Relaxed structures from a DFT study of C on Si's site near the interface of SiO2 on the polar faces of 4H-SiC

They can include metastable forms and reference structures, such as a clean host or a free molecule. Learned potentials proposed many of the starting structures, and made any amorphous part.

A periodic cell (C92H8O63Si119, charge +1, net moment 1 μB), relaxed in r2SCAN:
282
Lattice="11.0972 0 0 -0.4268 11.089 0 -0.8096 0.6209 25.9901" pbc="T T T"
C 4.058 4.638 0.503
C 4.929 1.639 0.648
C 3.165 7.626 0.616
C 7.959 1.042 0.735
C 0.97 5.303 0.725
C 6.155 6.865 0.694
C 8.274 9.029 0.699
C 10.848 0.115 0.759
C 1.884 2.386 0.758
C 10.012 3.053 0.783
C 7.032 3.892 0.774
C 9.182 6.069 0.811
C 0.18 8.291 0.799
C 5.301 9.819 0.781
C 2.315 10.563 0.754
Si 3.624 2.903 1.23
Si 2.752 5.856 1.164
Si 6.595 2.178 1.342
Si 5.737 5.133 1.286
Si 7.852 7.323 1.344
Si 4.874 8.087 1.322
Si 1.894 8.82 1.333
Si 7.032 10.323 1.265
Si 1.457 0.664 1.373
Si 0.603 3.582 1.379
Si 8.737 4.319 1.385
Si -0.227 6.587 1.43
Si 9.981 9.502 1.37
Si 4.031 11.046 1.356
Si 9.632 1.367 1.491
C 2.75 5.846 3.126
C 6.596 2.156 3.234
C 3.619 2.903 3.163
C 5.73 5.114 3.193
C 7.876 7.321 3.232
C 4.878 8.074 3.212
C 1.905 8.807 3.227
C 7.035 10.315 3.191
C 4.035 11.04 3.238
C 1.468 0.673 3.257
C 9.602 1.393 3.33
C 0.618 3.613 3.263
C 8.736 4.359 3.264
C -0.221 6.574 3.288
C 10 9.525 3.257
Si 3.185 1.183 3.848
Si 5.311 3.39 3.837
Si 2.339 4.129 3.819
Si 7.439 5.597 3.85
Si 4.449 6.343 3.817
Si 1.496 7.076 3.846
Si 6.593 8.574 3.828
Si 6.172 0.434 3.854
Si 0.21 1.9 3.918
Si 8.3 2.637 3.889
Si 10.445 4.847 3.891
Si 9.583 7.807 3.881
Si 3.607 9.31 3.855
Si 0.621 10.03 3.871
Si 8.728 10.757 3.894
C 5.316 3.384 5.745
C 2.341 4.129 5.742
C 4.457 6.344 5.729
C 6.595 8.569 5.734
C 6.173 0.426 5.753
C 3.186 1.178 5.755
C 0.202 1.903 5.801
C 8.3 2.639 5.779
C 10.443 4.854 5.779
C 7.445 5.599 5.75
C 1.493 7.078 5.75
C 9.589 7.812 5.77
C 3.61 9.309 5.754
C 0.627 10.035 5.77
C 8.73 10.765 5.783
Si 1.486 0.673 6.396
Si 9.583 1.406 6.395
Si 6.589 2.145 6.38
Si 3.615 2.896 6.379
Si 0.637 3.632 6.391
Si 8.73 4.367 6.379
Si 5.734 5.11 6.358
Si 2.763 5.85 6.377
Si -0.217 6.583 6.375
Si 7.872 7.33 6.357
Si 4.886 8.072 6.355
Si 1.911 8.803 6.383
Si 10.019 9.538 6.389
Si 7.019 10.286 6.383
Si 4.039 11.034 6.38
C 7.873 7.337 8.244
C 1.487 0.676 8.289
C 9.583 1.409 8.285
C 6.59 2.139 8.278
C 3.618 2.89 8.285
C 0.638 3.634 8.287
C 8.733 4.369 8.272
C 5.734 5.109 8.256
C 2.761 5.851 8.282
C -0.215 6.587 8.265
C 4.89 8.073 8.252
C 1.914 8.803 8.282
C 10.025 9.544 8.278
C 7.02 10.29 8.277
C 4.04 11.032 8.282
Si 7.877 0.92 8.921
Si 4.891 1.66 8.941
Si 1.917 2.404 8.921
Si 10.026 3.13 8.893
Si 7.01 3.864 8.865
Si 4.029 4.613 8.903
Si 1.058 5.357 8.918
Si 9.164 6.113 8.853
Si 6.163 6.842 8.859
Si 3.199 7.576 8.913
Si 0.207 8.307 8.904
Si 8.309 9.063 8.873
Si 5.313 9.793 8.901
Si 2.34 10.53 8.911
Si -0.652 11.274 8.903
C 7.004 3.858 10.747
C 9.155 6.125 10.738
C 7.883 0.916 10.844
C 1.921 2.41 10.827
C 10.025 3.131 10.798
C 4.021 4.614 10.816
C 1.059 5.356 10.833
C 6.164 6.842 10.752
C 3.215 7.58 10.831
C 0.209 8.297 10.806
C 8.316 9.077 10.765
C 5.315 9.796 10.8
C 2.341 10.531 10.802
C -0.649 11.281 10.795
C 4.896 1.661 10.885
Si 8.717 4.385 11.254
Si 5.737 5.105 11.33
Si 7.864 7.365 11.312
Si 1.49 0.678 11.41
Si -0.244 6.567 11.426
Si 1.92 8.809 11.427
Si 10.037 9.551 11.392
Si 7.015 10.265 11.428
Si 9.596 1.408 11.456
Si 6.623 2.152 11.485
Si 3.611 2.904 11.507
Si 0.633 3.626 11.457
Si 2.769 5.867 11.464
Si 4.928 8.086 11.457
Si 4.034 11.003 11.479
C 8.67 4.448 13.087
C 5.745 5.102 13.231
C 7.763 7.48 13.25
C 1.501 0.675 13.266
C -0.296 6.53 13.346
C 1.933 8.804 13.302
C 10.048 9.545 13.268
C 6.992 10.118 13.322
C 9.598 1.4 13.394
C 6.667 2.138 13.442
C 0.617 3.612 13.369
C 2.8 5.906 13.376
C 5.108 8.127 13.41
C 4.036 10.989 13.403
C 3.617 2.932 13.483
Si 7.426 5.688 13.484
Si 9.566 7.83 13.836
C 6.667 8.582 13.826
Si 10.312 4.75 13.937
Si 4.575 6.379 13.939
Si 1.43 7.108 13.923
Si 0.658 10.045 13.895
Si 8.718 10.719 13.908
Si 6.181 0.356 13.996
Si 3.182 1.151 13.974
Si 0.244 1.858 13.99
Si 8.426 2.784 13.977
Si 5.387 3.401 13.985
Si 2.279 4.212 14.047
Si 3.634 9.231 14.053
C 9.384 3.797 15.319
O 6.831 8.552 15.261
H 1.257 7.194 15.367
O 9.392 7.886 15.453
O 0.687 10.207 15.54
O 8.65 10.464 15.536
O 2.97 1.029 15.6
O 0.437 1.647 15.647
O 5.627 3.691 15.591
O 1.955 4.499 15.649
O 4.818 6.188 15.552
O 5.627 11.441 15.606
O 3.364 8.928 15.658
Si 8.282 8.946 16.01
Si 1.543 0.544 16.23
H 9.315 3.911 16.396
Si 5.2 4.947 16.535
H 10.38 1.737 17.122
Si 2.388 5.129 17.096
O 2.436 6.745 17.09
Si 3.084 8.239 17.124
Si 6.197 0.679 17.173
O 7.425 1.717 17.32
O 3.872 4.543 17.352
O 8.418 8.836 17.581
O 4.855 1.406 17.735
O 6.253 5.332 17.687
O 1.656 0.43 17.826
O 4.534 8.125 17.813
O 6.032 10.343 17.911
O 9.987 1.496 17.971
O 2.108 9.126 18.063
O 1.504 4.574 18.326
Si 8.569 2.111 18.398
O 8.673 3.738 18.51
O 8.877 6.441 18.683
Si 5.522 9.02 18.713
Si 8.281 7.933 18.916
Si 1.472 10.338 18.942
Si 4.543 2.187 19.129
O 6.689 8.008 19.194
O 2.989 2.596 19.264
O 5.495 3.45 19.348
Si 5.861 5.017 19.278
Si 8.667 5.039 19.486
O 0.044 10.026 19.607
Si 1.879 3.692 19.655
O 8.116 1.424 19.787
H 4.785 5.872 19.768
O 4.755 9.523 20.02
O 0.522 2.983 20.184
O 7.203 5.186 20.165
O 9.042 8.605 20.15
O 2.462 10.698 20.191
O 4.961 1.148 20.286
O 9.79 4.842 20.621
Si 4.014 10.771 20.702
Si 10.069 9.682 20.766
O 2.431 4.636 20.878
Si 8.65 1.145 21.283
Si -0.523 3.583 21.285
O 9.225 10.958 21.292
O 9.518 2.451 21.714
O 1.045 6.686 21.739
O -0.263 8.997 22.017
O 7.338 0.922 22.224
Si 1.643 5.239 22.173
O 4.49 10.687 22.246
O 0.4 4.207 22.485
Si 0.186 7.633 22.734
Si 5.61 11.526 23.084
O 9.962 6.791 23.195
O 2.518 5.511 23.508
O 5.224 1.581 23.85
O 1.136 7.936 24.018
O 8.831 4.463 24.1
O 4.101 3.705 24.222
O 9.769 2.038 24.314
O 5.074 5.992 24.308
O 3.933 8.184 24.262
O 6.678 8.245 24.276
O 2.389 10.123 24.333
O 8.702 10.383 24.329
O 6.148 10.647 24.315
O -0.004 11.235 24.33
O 2.616 1.59 24.367
Si 9.59 5.88 24.469
Si 3.671 5.181 24.603
Si 4.068 2.212 24.754
Si 5.318 7.516 24.813
Si 2.435 8.564 24.752
Si 7.313 9.671 24.834
Si 1.496 11.323 24.9
Si 9.63 11.63 24.882
Si 8.799 3.125 25.043
O 7.451 2.138 25.327
O -0.092 5.671 25.284
O 8.551 6.769 25.353
H 0.993 3.02 25.652
H 6.256 4.502 25.669
H -0.65 8.863 25.693
H 4.459 10.451 25.678

A periodic cell (C92H8O63Si119, charge -1, net moment 1 μB), relaxed in r2SCAN:
282
Lattice="11.0972 0 0 -0.4268 11.089 0 -0.8096 0.6209 25.9901" pbc="T T T"
C 4.069 4.636 0.494
C 4.942 1.636 0.637
C 3.176 7.628 0.612
C 7.972 1.046 0.731
C 0.984 5.301 0.723
C 6.169 6.863 0.688
C 8.287 9.029 0.693
C 10.861 0.112 0.753
C 1.899 2.385 0.751
C 10.024 3.055 0.773
C 7.042 3.893 0.769
C 9.193 6.067 0.804
C 0.193 8.29 0.794
C 5.313 9.817 0.775
C 2.326 10.565 0.751
Si 3.639 2.9 1.229
Si 2.768 5.855 1.166
Si 6.603 2.179 1.344
Si 5.744 5.13 1.291
Si 7.863 7.322 1.345
Si 4.886 8.085 1.326
Si 1.905 8.821 1.334
Si 7.044 10.322 1.269
Si 1.467 0.667 1.376
Si 0.616 3.576 1.381
Si 8.747 4.318 1.38
Si -0.216 6.586 1.43
Si 9.993 9.501 1.372
Si 4.043 11.046 1.355
Si 9.649 1.367 1.49
C 2.763 5.841 3.119
C 6.603 2.15 3.228
C 3.628 2.898 3.159
C 5.738 5.11 3.19
C 7.886 7.316 3.227
C 4.887 8.072 3.208
C 1.916 8.802 3.223
C 7.046 10.308 3.185
C 4.045 11.037 3.233
C 1.479 0.666 3.255
C 9.611 1.389 3.324
C 0.628 3.609 3.257
C 8.747 4.354 3.254
C -0.212 6.572 3.281
C 10.011 9.522 3.253
Si 5.32 3.383 3.833
Si 2.347 4.124 3.819
Si 7.448 5.59 3.848
Si 4.458 6.339 3.813
Si 1.507 7.066 3.846
Si 6.6 8.569 3.826
Si 6.184 0.425 3.853
Si 3.193 1.176 3.852
Si 0.22 1.894 3.909
Si 8.307 2.628 3.886
Si 10.457 4.842 3.886
Si 9.593 7.802 3.88
Si 3.617 9.306 3.857
Si 0.632 10.023 3.873
Si 8.735 10.752 3.89
C 6.179 0.409 5.748
C 5.321 3.369 5.74
C 2.352 4.115 5.734
C 7.452 5.586 5.741
C 4.462 6.332 5.723
C 1.503 7.065 5.745
C 6.6 8.555 5.729
C 3.193 1.163 5.756
C 0.21 1.888 5.792
C 8.306 2.624 5.769
C 10.451 4.841 5.768
C 9.595 7.799 5.765
C 3.617 9.294 5.753
C 0.633 10.02 5.77
C 8.735 10.747 5.774
Si 1.493 0.661 6.4
Si 9.588 1.389 6.386
Si 6.597 2.129 6.377
Si 3.622 2.884 6.384
Si 0.649 3.622 6.382
Si 8.736 4.354 6.373
Si 5.74 5.1 6.356
Si 2.771 5.836 6.38
Si -0.206 6.571 6.371
Si 7.875 7.319 6.355
Si 4.895 8.058 6.362
Si 1.92 8.79 6.386
Si 10.023 9.525 6.392
Si 7.025 10.271 6.387
Si 4.046 11.017 6.384
C 5.74 5.107 8.243
C 7.877 7.331 8.233
C 1.493 0.67 8.294
C 9.588 1.393 8.266
C 6.596 2.123 8.267
C 3.627 2.886 8.29
C 0.655 3.628 8.266
C 8.743 4.359 8.257
C 2.774 5.842 8.285
C -0.2 6.583 8.254
C 4.901 8.062 8.258
C 1.925 8.795 8.283
C 10.03 9.537 8.279
C 7.029 10.277 8.28
C 4.048 11.022 8.284
Si 7.006 3.855 8.845
Si 9.173 6.117 8.836
Si 7.886 0.911 8.921
Si 4.896 1.651 8.942
Si 1.923 2.402 8.927
Si 10.049 3.11 8.862
Si 4.048 4.609 8.922
Si 1.067 5.349 8.916
Si 6.177 6.829 8.879
Si 3.211 7.567 8.921
Si 0.216 8.304 8.903
Si 8.314 9.047 8.891
Si 5.323 9.783 8.909
Si 2.347 10.524 8.916
Si -0.649 11.268 8.909
C 10.058 3.106 10.731
C 7.001 3.846 10.702
C 9.169 6.134 10.694
C 7.891 0.911 10.848
C 1.923 2.417 10.838
C 4.054 4.615 10.834
C 1.07 5.353 10.834
C 6.183 6.827 10.772
C 3.227 7.577 10.839
C 0.22 8.304 10.798
C 8.321 9.052 10.779
C 5.325 9.786 10.81
C 2.346 10.531 10.809
C -0.65 11.281 10.803
C 4.896 1.652 10.874
Si 8.741 4.368 11.126
Si 1.489 0.682 11.415
Si 5.788 5.092 11.399
Si -0.246 6.572 11.405
Si 7.878 7.326 11.384
Si 1.928 8.805 11.428
Si 10.036 9.549 11.396
Si 7.032 10.25 11.436
Si 9.6 1.427 11.462
Si 6.62 2.157 11.467
Si 3.619 2.906 11.505
Si 0.616 3.629 11.469
Si 2.789 5.856 11.47
Si 4.951 8.068 11.471
Si 4.042 10.998 11.478
C 8.733 4.379 12.855
C 1.495 0.68 13.276
C 5.832 5.067 13.286
C -0.298 6.554 13.306
C 7.801 7.409 13.29
C 1.939 8.797 13.308
C 10.051 9.565 13.273
C 7.009 10.102 13.334
C 9.577 1.444 13.444
C 6.64 2.138 13.411
C 0.575 3.636 13.426
C 2.821 5.892 13.383
C 5.133 8.1 13.43
C 4.04 10.978 13.406
C 3.599 2.923 13.473
Si 7.622 5.495 13.83
Si 9.566 7.84 13.83
C 6.706 8.533 13.846
Si 8.357 2.894 13.908
Si 10.201 4.814 13.876
Si 4.635 6.335 13.946
Si 1.431 7.09 13.908
Si 0.658 10.044 13.896
Si 8.72 10.74 13.921
Si 6.193 0.353 13.981
Si 3.183 1.149 13.967
Si 0.232 1.871 13.999
Si 5.365 3.395 13.98
Si 3.651 9.212 14.047
Si 2.272 4.209 14.053
C 8.722 4.432 15.177
O 6.862 8.537 15.293
H 1.251 7.162 15.354
O 9.456 7.922 15.463
O 0.695 10.21 15.546
O 2.974 1.033 15.602
O 5.516 3.617 15.618
O 4.819 6.167 15.58
O 8.656 10.476 15.552
O 5.635 11.45 15.6
O 0.434 1.654 15.666
O 2.013 4.475 15.675
O 3.37 8.929 15.663
Si 8.318 8.946 16.008
Si 1.548 0.549 16.224
H 8.707 4.471 16.263
Si 5.198 4.912 16.538
H 10.388 1.714 17.095
Si 2.406 5.131 17.109
O 2.428 6.749 17.105
Si 3.091 8.234 17.114
Si 6.204 0.687 17.16
O 7.426 1.731 17.326
O 3.889 4.579 17.432
O 8.449 8.846 17.589
O 4.864 1.404 17.745
O 6.281 5.276 17.681
O 1.668 0.43 17.827
O 4.54 8.121 17.812
O 6.039 10.352 17.91
O 9.996 1.488 17.951
O 2.123 9.122 18.069
O 1.505 4.575 18.335
Si 8.587 2.115 18.381
O 8.708 3.738 18.513
O 8.894 6.447 18.691
Si 5.533 9.021 18.697
Si 8.296 7.94 18.91
Si 1.484 10.336 18.934
Si 4.551 2.181 19.136
O 6.701 8.011 19.182
O 2.994 2.587 19.273
Si 5.878 5.002 19.268
O 5.501 3.439 19.387
Si 8.685 5.039 19.482
O 0.054 10.02 19.603
Si 1.887 3.689 19.654
O 8.142 1.424 19.776
H 4.82 5.876 19.761
O 4.766 9.517 20.011
O 0.532 2.978 20.189
O 7.221 5.175 20.16
O 9.043 8.609 20.159
O 2.468 10.688 20.195
O 4.962 1.14 20.294
O 9.805 4.847 20.624
Si 4.022 10.759 20.7
Si 10.081 9.681 20.764
O 2.441 4.63 20.881
Si 8.662 1.146 21.275
Si -0.514 3.584 21.287
O 9.245 10.964 21.29
O 9.523 2.455 21.711
O 1.055 6.681 21.736
O -0.248 8.992 22.011
O 7.345 0.917 22.206
Si 1.655 5.235 22.175
O 4.506 10.67 22.241
O 0.411 4.204 22.486
Si 0.199 7.63 22.735
Si 5.62 11.523 23.078
O 9.974 6.791 23.189
O 2.531 5.507 23.506
O 5.226 1.58 23.828
O 1.153 7.936 24.009
O 8.852 4.461 24.085
O 4.115 3.704 24.208
O 9.772 2.033 24.307
O 5.082 5.996 24.295
O 3.943 8.189 24.257
O 6.683 8.251 24.265
O 2.395 10.125 24.323
O 8.712 10.383 24.317
O 6.164 10.653 24.308
O 0.007 11.239 24.322
O 2.627 1.589 24.355
Si 9.602 5.879 24.469
Si 3.685 5.178 24.607
Si 4.078 2.212 24.752
Si 5.327 7.517 24.815
Si 2.448 8.569 24.757
Si 7.325 9.672 24.835
Si 1.506 11.325 24.902
Si 9.641 11.628 24.884
Si 8.807 3.126 25.042
O 7.452 2.149 25.316
O -0.079 5.678 25.276
O 8.558 6.769 25.342
H 1.008 3.02 25.646
H 6.264 4.501 25.664
H -0.638 8.863 25.689
H 4.469 10.452 25.674

A periodic cell (C92H8O63Si119, charge +2), relaxed in r2SCAN:
282
Lattice="11.0972 0 0 -0.4268 11.089 0 -0.8096 0.6209 25.9901" pbc="T T T"
C 4.058 4.646 0.508
C 3.163 7.635 0.618
C 7.957 1.051 0.743
C 4.929 1.645 0.655
C 0.969 5.313 0.73
C 6.154 6.875 0.701
C 8.274 9.039 0.706
C 10.848 0.124 0.766
C 1.884 2.394 0.765
C 10.01 3.062 0.789
C 7.03 3.902 0.783
C 9.182 6.079 0.816
C 0.18 8.301 0.807
C 5.3 9.828 0.788
C 2.315 10.572 0.76
Si 3.624 2.91 1.233
Si 2.751 5.865 1.165
Si 6.593 2.187 1.349
Si 5.735 5.143 1.291
Si 7.85 7.333 1.349
Si 4.872 8.096 1.325
Si 1.894 8.83 1.338
Si 7.031 10.332 1.269
Si 1.457 0.673 1.377
Si 0.603 3.591 1.381
Si 8.736 4.33 1.388
Si -0.227 6.598 1.434
Si 9.98 9.512 1.375
Si 4.03 11.055 1.362
Si 9.631 1.376 1.495
C 2.751 5.859 3.132
C 6.595 2.166 3.244
C 3.62 2.913 3.17
C 5.729 5.127 3.202
C 7.875 7.333 3.241
C 4.877 8.086 3.221
C 1.905 8.819 3.237
C 7.034 10.325 3.2
C 4.035 11.05 3.249
C 1.469 0.682 3.266
C 9.602 1.402 3.337
C 0.619 3.624 3.268
C 8.735 4.372 3.269
C -0.222 6.587 3.296
C 10 9.535 3.266
Si 5.31 3.404 3.841
Si 2.341 4.141 3.818
Si 4.449 6.356 3.822
Si 1.497 7.086 3.85
Si 6.591 8.585 3.834
Si 6.172 0.444 3.859
Si 3.186 1.193 3.854
Si 0.212 1.91 3.917
Si 8.299 2.65 3.889
Si 10.445 4.859 3.891
Si 7.438 5.61 3.855
Si 9.581 7.819 3.888
Si 3.607 9.32 3.863
Si 0.619 10.04 3.878
Si 8.727 10.765 3.897
C 2.346 4.143 5.741
C 4.458 6.362 5.741
C 6.174 0.436 5.766
C 3.188 1.19 5.769
C 0.206 1.914 5.8
C 8.301 2.653 5.781
C 5.316 3.402 5.754
C 10.445 4.867 5.781
C 7.445 5.616 5.762
C 1.493 7.089 5.759
C 9.585 7.824 5.785
C 6.593 8.583 5.751
C 3.611 9.32 5.772
C 0.622 10.045 5.786
C 8.727 10.773 5.79
Si 1.485 0.686 6.399
Si 9.585 1.416 6.38
Si 6.589 2.161 6.374
Si 3.616 2.912 6.383
Si 0.644 3.645 6.377
Si 8.732 4.383 6.378
Si 5.733 5.132 6.365
Si 2.766 5.861 6.38
Si -0.217 6.594 6.376
Si 7.867 7.346 6.37
Si 4.888 8.085 6.373
Si 1.909 8.814 6.387
Si 10.01 9.548 6.401
Si 7.02 10.297 6.392
Si 4.041 11.044 6.387
C 1.486 0.689 8.302
C 9.587 1.417 8.265
C 6.586 2.156 8.272
C 3.621 2.907 8.297
C 0.651 3.647 8.267
C 8.736 4.386 8.275
C 5.734 5.138 8.268
C 2.767 5.862 8.293
C -0.214 6.6 8.27
C 7.865 7.358 8.271
C 4.894 8.088 8.295
C 1.911 8.816 8.293
C 10.01 9.555 8.308
C 7.022 10.307 8.308
C 4.042 11.042 8.305
Si 6.999 3.885 8.85
Si 7.884 0.956 8.899
Si 4.889 1.677 8.938
Si 1.918 2.421 8.923
Si 10.047 3.133 8.853
Si 4.041 4.629 8.923
Si 1.06 5.363 8.908
Si 9.162 6.141 8.857
Si 6.173 6.853 8.907
Si 3.189 7.585 8.915
Si 0.203 8.319 8.905
Si 8.296 9.069 8.918
Si 5.318 9.812 8.919
Si 2.336 10.542 8.915
Si -0.656 11.29 8.905
C 10.06 3.122 10.726
C 6.992 3.879 10.714
C 9.153 6.155 10.735
C 7.891 0.97 10.825
C 1.919 2.426 10.841
C 4.05 4.627 10.845
C 1.063 5.355 10.822
C 6.173 6.857 10.843
C 3.195 7.588 10.845
C 0.199 8.313 10.809
C 2.337 10.54 10.817
C -0.658 11.296 10.808
C 4.89 1.672 10.886
C 8.286 9.081 10.871
C 5.332 9.818 10.876
Si 8.739 4.375 11.132
Si 1.484 0.696 11.412
Si 9.608 1.454 11.447
Si 5.775 5.107 11.422
Si -0.237 6.569 11.398
Si 4.898 8.085 11.426
Si 1.899 8.821 11.428
Si 10.03 9.569 11.393
Si 7.035 10.354 11.38
Si 6.608 2.2 11.457
Si 3.607 2.92 11.511
Si 0.618 3.636 11.459
Si 2.769 5.85 11.458
Si 7.873 7.333 11.473
Si 4.021 11.027 11.479
C 8.759 4.319 12.861
O 7.082 10.626 13.187
C 1.495 0.681 13.274
C 5.833 5.089 13.315
C -0.228 6.506 13.296
C 1.869 8.807 13.315
C 9.992 9.568 13.266
C 6.632 2.201 13.417
C 0.575 3.618 13.417
C 2.779 5.842 13.367
C 4.862 8.023 13.431
C 4.061 10.976 13.413
C 9.6 1.444 13.457
C 3.594 2.926 13.487
C 7.996 7.196 13.451
Si 8.386 2.866 13.926
Si 10.222 4.774 13.879
Si 7.669 5.368 13.882
Si 1.45 7.063 13.921
Si 9.721 7.795 13.852
Si 0.611 10.071 13.91
Si 8.739 10.797 13.908
Si 6.161 0.501 13.973
Si 3.175 1.159 13.98
Si 0.252 1.88 14.015
Si 5.348 3.425 14.008
Si 4.508 6.218 13.968
C 6.069 8.187 14.05
Si 2.24 4.184 14.072
Si 3.499 9.262 14.091
C 7.227 8.071 14.583
C 8.76 4.359 15.2
H 1.283 7.143 15.363
O 9.712 7.948 15.479
O 8.467 10.39 15.462
O 2.98 0.992 15.601
O 5.512 3.63 15.636
O 4.728 6.145 15.587
O 0.635 10.237 15.551
O 5.754 11.351 15.553
O 0.465 1.688 15.669
O 1.973 4.483 15.676
O 3.325 8.93 15.684
Si 8.417 8.816 15.926
Si 1.543 0.558 16.251
H 8.745 4.382 16.286
Si 5.158 4.911 16.576
Si 2.36 5.115 17.137
O 2.38 6.736 17.123
Si 6.239 0.626 17.15
H 10.476 1.849 17.218
Si 3.05 8.216 17.159
O 7.464 1.66 17.293
O 3.846 4.558 17.435
O 8.353 8.718 17.491
O 4.886 1.356 17.674
O 6.248 5.318 17.682
O 1.675 0.437 17.839
O 4.524 8.091 17.792
O 6.033 10.279 17.872
O 10.008 1.453 17.963
O 2.099 9.128 18.085
O 1.473 4.53 18.348
Si 8.59 2.077 18.388
O 8.697 3.702 18.471
O 8.886 6.395 18.663
Si 5.516 8.975 18.709
Si 8.272 7.878 18.884
Si 1.472 10.346 18.965
Si 4.572 2.14 19.081
O 3.025 2.571 19.239
O 6.684 7.964 19.184
O 5.546 3.389 19.283
Si 5.889 4.964 19.28
Si 8.7 4.988 19.468
O 0.035 10.048 19.603
Si 1.9 3.645 19.667
O 8.121 1.393 19.77
H 4.815 5.796 19.808
O 4.742 9.484 20.004
O 9.049 8.605 20.068
O 4.995 1.096 20.225
O 0.562 2.909 20.204
O 7.239 5.125 20.154
O 2.464 10.691 20.209
O 9.836 4.789 20.584
Si 10.057 9.664 20.748
Si 4.025 10.746 20.695
O 2.446 4.6 20.882
Si 8.643 1.122 21.277
Si -0.496 3.534 21.284
O 9.196 10.918 21.29
O 9.526 2.418 21.702
O 1.05 6.655 21.734
O -0.275 8.957 21.982
O 7.329 0.923 22.214
Si 1.652 5.211 22.174
O 4.502 10.677 22.233
O 0.412 4.175 22.483
Si 0.192 7.611 22.724
Si 5.609 11.523 23.086
O 9.967 6.777 23.191
O 2.521 5.494 23.51
O 5.211 1.572 23.843
O 1.144 7.941 23.999
O 8.825 4.47 24.107
O 4.125 3.711 24.235
O 9.76 2.044 24.317
O 5.074 6.003 24.313
O 3.934 8.197 24.265
O 6.68 8.251 24.284
O 2.386 10.134 24.335
O 8.703 10.389 24.336
O 6.15 10.652 24.319
O -0.005 11.245 24.334
O 2.613 1.604 24.375
Si 9.589 5.884 24.476
Si 3.677 5.183 24.608
Si 2.434 8.574 24.748
Si 4.07 2.216 24.759
Si 5.317 7.525 24.818
Si 7.315 9.677 24.84
Si 1.495 11.334 24.904
Si 9.629 11.638 24.887
Si 8.793 3.132 25.049
O 7.442 2.148 25.335
O -0.091 5.68 25.289
O 8.556 6.782 25.358
H 0.993 3.026 25.659
H 6.252 4.51 25.677
H -0.649 8.874 25.701
H 4.457 10.462 25.685
